Relaxed structures: amorphous La56Sr19Zr17Ti8 oxide

A learned potential made each cell by melting and quenching, and DFT then relaxed it at 0 K.

A cell of the glass, with its volume free (La22O60Sr7Ti3Zr7), relaxed in r2SCAN+rVV10:
99
Lattice="11.7848 0 0 0 11.7848 0 0 0 11.7848" pbc="T T T"
O 2.075 3.016 0.141
Ti 3.017 8.986 0.197
La 6.088 0.288 0.335
La 7.399 3.531 0.266
O 3.742 0.715 0.507
O 8.372 1.358 0.467
O 11.689 4.567 0.543
Sr 8.745 9.347 0.549
O 4.569 10.019 0.489
Sr 1.193 0.751 0.565
La 1.982 5.811 1.098
O 3.699 7.522 1.12
O 10.828 10.688 1.081
O 1.931 10.155 1.173
Zr 3.72 2.62 1.278
Sr 5.929 8.353 1.473
O 6.571 5.174 1.94
Ti 11.057 3.702 2.018
O 7.352 10.94 1.95
O 11.375 1.896 2.149
O 9.243 3.969 2.2
La 9.455 0.42 2.3
O 3.653 4.471 2.325
O 5.571 2.003 2.395
O 8.095 7.779 2.356
Zr 8.309 5.813 2.724
La 3.598 11.116 2.711
O 2.6 1.532 2.799
La 0.212 9.427 2.819
O 1.212 7.233 2.903
O 0.005 4.264 3.558
O 10.062 6.486 3.624
Sr 3.635 7.195 3.561
O 4.943 9.254 3.583
La 5.411 4.091 3.805
O 10.072 10.493 3.848
O 1.674 10.731 4
La 6.593 0.644 4.125
La 0.935 1.438 4.398
O 8.795 1.467 4.486
O 7.615 5.198 4.508
Zr 0.132 6.373 4.454
La 8.74 8.673 4.584
O 2.079 5.669 5.075
O 11.62 8.274 5.142
O 4.541 11.503 5.14
O 7.288 10.565 5.243
La 9.586 3.704 5.251
O 4.768 5.755 5.34
O 5.641 2.24 5.641
Zr 5.494 9.504 5.636
O 6.803 7.951 5.817
O 3.704 8.284 5.89
O 2.4 2.231 6.01
La 9.774 11.585 6.039
O 11.278 2.464 6.245
O 10.952 5.561 6.163
Ti 3.167 6.492 6.329
O 0.276 11.578 6.28
La 1.65 9.695 6.373
Zr 3.999 1.204 6.473
La 6.695 5.84 6.745
O 9.457 9.333 6.747
Sr 1.127 4.3 6.947
O 1.58 7.242 7.047
O 8.15 3.926 7.07
La 10.745 7.578 7.48
O 5.45 10.049 7.614
O 2.812 11.589 7.588
O 3.447 5.565 7.859
O 8.825 0.466 8.042
La 7.074 1.969 8.025
La 0.803 1.167 8.128
O 4.711 1.727 8.312
O 8.459 6.888 8.465
O 0.413 8.998 8.534
Sr 7.794 9.841 8.594
O 1.954 3.063 8.959
Sr 9.57 4.466 9.039
O 6.005 5.443 9.19
O 0.133 5.465 9.2
La 4.36 11.017 9.326
La 2.046 7.12 9.352
La 4.134 3.881 9.583
O 11.102 2.691 9.817
O 8.055 2.764 9.866
O 6.556 11.704 9.919
O 0.343 0.132 10.146
Zr 7.338 6.629 10.086
O 3.055 9.205 10.128
La 9.546 0.823 10.263
O 9.581 10.166 10.257
Zr 0.795 3.926 10.409
O 2.545 5.272 10.654
La 0.03 9.756 10.655
O 6.994 8.369 10.927
O 8.443 5.483 11.203
O 5.152 3.054 11.553
O 1.331 7.822 11.594

A cell of the glass, with its volume free (La22O61Sr8Ti3Zr7), relaxed in r2SCAN+rVV10:
101
Lattice="11.7476 0 0 0 11.7476 0 0 0 11.7476" pbc="T T T"
O 7.9 1.262 0.14
O 5.293 9.859 0.148
Zr 3.369 2.551 0.198
O 4.631 4.176 0.343
O 4.583 7.211 0.519
O 4.891 1.283 0.725
La 6.585 3.07 1.104
O 7.827 10.037 1.138
Sr 0.318 2.804 1.359
La 9.385 5.663 1.45
La 0.943 10.875 1.409
O 10.51 7.927 1.459
Zr 3.85 8.975 1.49
La 3.003 5.452 1.603
O 0.4 5.314 1.696
O 7.834 7.318 1.797
La 6.121 11.412 1.941
O 2.703 3.099 2.041
O 3.374 10.844 1.996
O 10.368 10.945 2.017
O 2.519 7.723 2.389
O 7.459 4.654 2.559
La 9.027 9.172 2.838
O 0.699 0.934 2.854
La 0.219 7.437 3.036
O 10.132 3.086 3.201
O 5.154 8.833 3.229
La 6.299 6.558 3.289
Sr 3.03 0.983 3.568
O 6.527 1.939 3.592
O 4.122 5.677 3.623
La 10.314 0.779 3.794
O 9.959 5.904 3.83
O 7.617 10.993 3.816
O 1.103 9.571 3.91
La 0.154 4.282 4.3
La 8.131 3.663 4.536
O 5.115 11.439 4.555
O 1.426 6.239 4.674
La 3.254 7.714 4.729
O 7.62 8.146 4.688
Zr 6.291 9.705 4.94
Ti 6.663 0.839 5.143
O 2.283 3.004 5.187
O 6.422 5.281 5.221
La 4.39 4.135 5.46
O 11.17 8.134 5.498
Ti 0.363 9.703 5.53
O 10.821 10.974 5.496
O 8.412 1.49 5.57
O 11.424 2.189 5.687
O 2.029 0.28 5.876
La 9.27 6.691 5.916
O 4.997 8.75 6.228
Ti 1.356 1.913 6.285
O 5.644 1.884 6.337
O 11.284 5.088 6.403
O 6.983 10.903 6.447
O 3.415 5.983 6.619
O 1.783 9.049 6.664
O 8.544 4.684 6.899
La 1.05 6.68 7.041
La 3.536 10.788 7.146
Sr 5.743 6.559 7.267
Sr 9.285 11.423 7.286
La 10.18 3.273 7.525
O 5.025 4.036 7.907
O 8.17 7.588 7.877
O 1.315 2.687 7.967
O 10.562 9.765 8.418
Zr 5.678 2.12 8.45
Sr 6.388 9.624 8.472
O 5.251 0.102 8.678
O 11.362 7.17 8.877
O 2.17 11.457 8.921
O 9.951 1.3 9.013
La 2.975 4.198 9.009
O 3.964 9.295 9.078
O 7.413 2.661 9.204
Zr 9.559 8.215 9.168
Sr 7.835 5.225 9.415
Sr 1.002 9.356 9.42
O 5.738 7.18 9.647
O 10.198 4.048 9.691
O 2.442 6.476 9.698
O 4.102 2.299 9.844
La 0.564 1.153 9.899
O 8.239 9.599 10.035
Zr 3.881 7.725 10.333
Zr 9.079 2.466 10.608
La 3.889 11.35 10.636
Sr -0.001 5.666 10.699
O 9.07 6.908 10.739
O 1.787 3.681 10.988
O 11.704 10.814 11.033
O 2.642 9.101 11.489
O 10.659 1.708 11.598
O 8.273 4.095 11.621
La 7.053 8.19 11.597
La 9.444 11.145 11.553
O 2.06 0.91 11.744

A cell of the glass, with its volume free (La22O59Sr8Ti3Zr6), relaxed in r2SCAN+rVV10:
98
Lattice="11.626 0 0 0 11.626 0 0 0 11.626" pbc="T T T"
Ti 4.371 4.666 0.12
O 8.085 6.803 0.073
O 4.462 2.729 0.16
O 2.094 7.658 0.202
Ti 9.346 8.234 0.482
O 5.03 6.432 0.674
O 7.809 9.481 0.779
Zr 3.879 0.827 0.923
La 9.849 2.305 1.247
O 2.857 4.689 1.153
Ti 6.903 5.324 1.183
O 11.485 0.59 1.323
Sr 7.062 0.065 1.447
O 10.887 4.753 1.446
Zr 2.937 8.956 1.541
O 2.333 1.983 1.736
O 8.159 4.208 1.831
La 1.173 6.233 1.799
O 0.944 9.169 1.985
O 2.815 11.027 2.169
O 5.527 4.52 2.251
O 9.688 8.208 2.265
O 5.033 9.033 2.446
O 7.103 6.737 2.555
O 5.075 1.032 2.679
Zr 1.034 0.873 2.934
O 8.439 1.28 2.869
O 2.874 7.454 2.898
La 9.372 5.916 3.085
La 3.511 3.322 3.238
O 11.088 2.201 3.345
La 4.873 6.611 3.362
La 7.545 9.011 3.444
Sr 6.781 2.834 3.576
La 11.365 9.059 3.915
O 2.184 5.019 4.032
O 11.465 6.586 4.029
La 4.037 10.615 4.304
O 1.915 2.117 4.486
O 9.248 10.27 4.451
O 0.366 11.299 4.46
La 9.737 0.872 4.692
La 0.188 3.886 4.747
O 9.302 4.532 5.003
O 8.497 7.638 4.983
O 2.364 9.068 5.154
O 4.871 3.271 5.309
O 6.136 9.982 5.264
O 7.678 1.93 5.666
La 2.115 6.727 5.672
O 4.588 6.676 5.792
O 10.367 2.505 6.542
La 9.707 6.492 6.511
O 3.503 11.551 6.48
O 0.116 5.302 6.555
O 11.054 8.743 6.583
Sr 5.918 0.678 6.718
Zr 8.514 3.394 6.652
La 8.851 9.767 6.734
Sr 2.785 2.221 6.819
La 1.556 10.138 6.965
La 5.039 4.604 7.104
O 7.449 5.117 7.103
O 2.699 4.739 7.183
La 5.585 8.489 7.276
O 3.586 9.042 8.111
O 9.636 11.35 8.127
O 8.733 8.02 8.224
O 5.031 2.284 8.29
Zr 1.006 4.912 8.314
O 1.421 6.986 8.272
O 6.275 10.537 8.405
O 1.032 2.855 8.53
O 8.324 2.805 8.586
La 10.442 1.82 8.837
O 10.338 5.506 8.981
La 11.095 8.199 9.189
O 1.009 9.9 9.185
O 5.661 7.392 9.347
Sr 7.685 5.983 9.388
La 4.02 10.978 9.473
La 3.147 7.3 9.847
Sr 8.176 10.766 10.022
O 3.794 4.929 10.087
La 6.393 2.336 10.226
O 1.021 5.177 10.453
O 10.803 3.046 10.821
O 2.614 0.505 10.932
O 10.039 9.501 10.919
Sr 1.848 2.889 11.039
Zr 10.785 5.094 10.965
O 6.487 4.525 11.151
O 5.451 0.215 11.257
O 8.262 1.216 11.276
O 3.904 9.404 11.268
O 10.763 7.096 11.473
Sr 0.646 10.529 11.53
La 5.971 8.34 11.603

A cell of the glass, with its volume free (La22O60Sr7Ti3Zr7), relaxed in r2SCAN+rVV10:
99
Lattice="11.5467 0 0 0 11.5467 0 0 0 11.5467" pbc="T T T"
La 6.666 6.298 0.025
O 1.833 5.192 0.106
O 3.147 2.75 0.435
O 6.025 2.558 0.453
O 10.387 3.151 0.451
O 1.025 7.775 0.692
O 9.006 5.701 0.783
O 2.952 10.227 0.762
O 1.037 0.862 0.939
O 10.427 10.108 0.94
O 8.372 1.087 0.966
O 7.36 8.558 1.057
O 4.011 6.958 1.195
Zr 4.543 3.87 1.549
Sr 4.932 9.207 1.52
Sr 0.982 3.281 1.555
La 8.311 3.316 1.567
O 5.767 11.464 1.608
La 3.095 0.746 1.913
Zr 2.083 6.435 1.855
O 6.241 4.904 1.987
Sr 0.893 9.734 2.242
Sr 8.471 10.58 2.292
O 3.224 4.858 2.764
La 9.271 6.62 2.876
O 4.439 2.433 2.979
O 0.42 5.725 2.951
O 9.288 4.347 3.432
O 2.393 7.756 3.466
O 10.755 8.344 3.565
O 1.254 2.47 3.729
La 5.049 6.648 3.719
O 2.503 11.124 3.829
O 7.638 1.948 3.947
O 10.179 0.05 4.019
O 7.277 6.418 4.004
Sr 5.637 0.655 4.134
O 5.409 9.146 4.078
Zr 0.753 7.065 4.639
La 11.159 4.041 4.844
La 3.136 3.454 4.882
La 7.344 4.216 4.891
O 7.667 10.643 4.896
La 0.802 0.567 5.049
O 5.037 4.923 5.151
Zr 8.824 1.013 5.303
La 9.886 9.313 5.478
Sr 3.262 9.527 5.473
O 1.798 5.59 5.572
O 10.614 6.291 5.559
Ti 6.462 9.329 5.578
O 0.855 8.811 5.714
O 4.575 1.947 5.919
O 9.438 2.865 5.961
O 7.848 8.276 6.091
O 0.975 2.795 6.424
O 4.997 7.826 6.55
O 10.339 11.507 6.627
O 5.444 10.361 6.79
O 7.631 1.037 7.023
O 7.308 4.841 7.134
O 1.842 11.296 7.081
La 4.968 5.435 7.464
Sr 0.766 5.41 7.801
La 5.202 1.117 7.899
O 10.04 8.895 7.906
La 8.436 6.963 8.019
La 0.85 9.329 7.964
La 0.652 1.562 8.288
La 8.632 3.187 8.275
Zr 5.295 8.763 8.414
La 8.841 11.066 8.415
O 9.963 5.152 8.719
O 7.198 9.351 8.741
O 4.831 3.356 8.851
O 2.991 5.393 8.892
O 5.994 6.866 8.875
O 3.277 9.048 8.886
O 9.981 1.47 9.22
O 2.806 1.692 9.33
O 0.755 7.359 9.428
O 6.936 1.848 9.631
O 0.903 3.613 9.582
O 0.25 10.656 9.844
Zr 2.877 3.637 10.09
O 5.142 11.418 10.138
O 7.466 4.455 10.235
Ti 6.036 3.397 10.284
O 8.552 7.705 10.334
La 2.828 11.067 10.272
La 2.888 7.133 10.446
O 5.53 8.597 10.672
Ti 7.346 9.06 10.735
O 8.083 10.74 10.804
La 10.807 5.078 10.85
La 10.786 8.639 10.873
O 4.783 4.689 11.078
Zr 6.58 0.622 11.459
La 10.538 0.738 11.475

A cell of the glass, with its volume free (La22O60Sr7Ti4Zr6), relaxed in r2SCAN+rVV10:
99
Lattice="11.7882 0 0 0 11.7882 0 0 0 11.7882" pbc="T T T"
Zr 2.236 6.436 0.059
O 0.412 7.629 0.225
Zr 6.532 0.573 0.533
La 4.674 3.621 0.644
O 9.376 7.47 0.56
O 2.09 10.583 0.721
O 5.15 10.826 0.877
La 9.846 0.146 1.222
O 10.541 2.482 1.265
La 10.956 5.706 1.326
O 2.972 2.283 1.375
O 2.928 7.85 1.481
O 5.756 8.297 1.502
O 6.379 2.215 1.589
O 7.728 10.799 1.729
O 6.075 5.307 1.796
O 3.187 5.153 1.877
La 3.348 0.132 2.228
Zr 4.607 6.621 2.176
La 0.969 9.062 2.247
Ti 6.258 9.902 2.41
O 0.25 4.185 2.703
O 10.784 10.283 2.726
Sr 7.818 3.919 2.881
La 9.196 8.467 2.877
Ti 11.012 2.521 3.047
O 11.393 7.213 3.036
O 0.753 1.512 3.288
O 8.683 6.3 3.406
O 9.66 1.171 3.492
La 2.32 3.442 3.484
O 5.23 10.948 3.475
O 2.413 10.177 3.792
O 6.86 8.996 3.922
O 4.65 6.984 4.149
O 10.036 3.709 4.193
O 3.482 1.346 4.297
La 4.221 9.29 4.916
La 10.514 11.185 4.939
La 11.157 5.68 4.958
O 7.435 4.253 5.146
O 1.517 4.923 5.097
O 9.361 9.203 5.175
La 7.321 6.795 5.301
Sr 1.658 0.196 5.383
O 4.352 3.549 5.479
O 6.232 1.542 5.672
Ti 4.335 1.512 5.883
La 3.411 5.777 5.935
O 11.346 1.387 5.951
La 9.254 2.498 5.993
La 6.969 11.044 6.022
O 4.411 11.39 6.359
Zr 6.146 3.644 6.484
O 9.28 6.513 6.466
O 0.323 10.178 6.541
O 8.895 0.088 6.711
O 3.579 8.012 6.694
O 2.664 1.779 6.992
O 0.386 7.075 7
O 6.993 8.669 7.036
O 5.839 5.564 7.078
La 10.244 8.469 7.249
O 10.708 3.847 7.557
O 7.755 3.145 7.768
La 1.811 8.836 7.872
O 5.072 2.331 7.96
O 3.028 4.904 8.042
La 0.176 1.916 8.067
Sr 8.841 5.256 8.452
O 6.78 10.88 8.628
Zr 3.162 2.932 8.756
La 0.618 5.556 8.838
Ti 7.038 9.103 8.781
Sr 4.43 11.75 8.892
La 4.745 6.052 9.277
O 11.684 9.211 9.297
O 1.24 3.467 9.354
O 8.776 8.936 9.397
Sr 9.24 11.452 9.417
O 2.968 9.997 9.624
O 2.441 1.218 9.743
O 10.456 6.597 9.673
La 6.714 2.756 9.751
O 2.398 7.011 9.927
O 5.869 8.259 9.929
O 11.229 0.948 10.056
O 4.381 3.815 10.146
O 6.962 5.014 10.137
La 1.015 11.054 10.51
Zr 10.547 8.307 10.826
O 5.358 1.239 10.897
O 8.158 0.87 11.213
La 4.075 9.116 11.485
O 10.58 10.257 11.534
Sr 0.935 2.594 11.641
O 0.9 4.992 11.631
O 4.391 6.404 11.637
Sr 7.105 6.798 11.76

A cell of the glass, with its volume free (La22O61Sr8Ti3Zr7), relaxed in r2SCAN+rVV10:
101
Lattice="11.68 0 0 0 11.68 0 0 0 11.68" pbc="T T T"
O 9.536 4.759 0.036
O 7.09 7.105 0.298
La 5.169 2.092 0.492
O 5.229 4.466 0.627
O 2.931 6.992 0.589
La 9.418 7.2 0.617
O 6.963 0.405 0.659
O 11.594 8.441 0.676
O 0.28 1.126 1.074
La 10.899 10.623 1.234
O 8.93 2.038 1.447
O 4.855 9.139 1.393
Sr 7.167 9.752 1.369
O 2.978 2.233 1.478
La 11.247 3.526 1.506
O 2.693 10.979 1.46
Sr 7.653 4.156 1.679
O 1.572 4.763 1.725
Sr 5.176 6.749 1.706
La 1.103 7.017 2.163
Ti 7.653 0.982 2.386
Zr 1.8 0.81 2.518
O 6.243 2.274 2.545
O 10.571 6.176 2.534
O 9.104 11.238 2.72
O 8.408 8.137 2.787
La 4.189 10.129 3.327
O 0.391 11.082 3.285
O 6.441 11.157 3.29
La 2.994 3.79 3.437
O 0.95 2.447 3.485
O 10.218 3.44 3.581
O 2.279 8.483 3.685
O 7.873 5.27 3.751
O 4.322 5.74 3.84
Zr 9.354 6.809 4.036
O 3.264 0.651 4.151
La 10.479 1.066 4.221
O 8.196 1.756 4.155
O 1.68 5.627 4.323
La 8.175 9.814 4.55
Zr 8.705 3.684 4.902
Zr 3.077 7.056 4.894
O 4.745 8.389 4.935
O 10.419 8.38 4.883
Sr 5.927 1.35 5.003
Sr 6.176 5.883 5.419
La 0.561 9.675 5.377
La 0.253 4.195 5.525
O 9.884 5.462 5.596
O 7.9 7.584 5.641
O 0.556 0.557 5.811
O 2.432 3.016 5.771
O 6.913 3.542 5.877
Zr 2.53 0.993 6.08
O 6.602 10.684 6.13
O 9.323 11.22 6.159
O 9.946 2.687 6.256
O 1.61 7.691 6.26
O 2.961 10.6 6.613
O 3.966 6.436 6.791
O 4.388 1.455 7.052
La 4.918 9.193 7.139
La 9.356 7.156 7.419
Ti 7.878 10.858 7.501
O 0.972 4.934 7.676
La 10.79 0.85 7.815
O 0.236 10.116 7.78
La 7.762 3.144 8.039
Sr 3 3.468 8.1
Zr 1.699 6.867 8.068
O 8.808 9.447 8.221
O 1.698 0.983 8.26
O 8.676 5.151 8.328
O 8.023 0.763 8.361
O 5.519 4.554 8.407
Ti 4.673 6.092 8.436
Zr 2.073 10.505 8.55
O 5.896 7.363 8.746
O 2.878 8.576 8.735
O 6.273 10.426 8.653
O 11.648 7.226 8.84
La 5.239 0.857 9.05
O 9.855 2.707 9.224
O 3.087 5.776 9.35
La 10.771 4.744 9.628
La 10.792 9.325 9.824
O 9.212 7.25 9.942
O 3.654 11.132 9.868
O 10.623 0.092 10.042
Sr 7.304 8.781 10.071
O 3.643 2.431 10.273
O 6.848 2.562 10.29
Sr 7.161 5.365 10.337
O 1.208 10.367 10.446
La 1.623 1.241 10.773
O 0.819 3.556 10.847
La 8.784 1.244 10.865
La 2.893 4.668 11.51
La 3.064 9.275 11.519
O 9.093 9.734 11.592
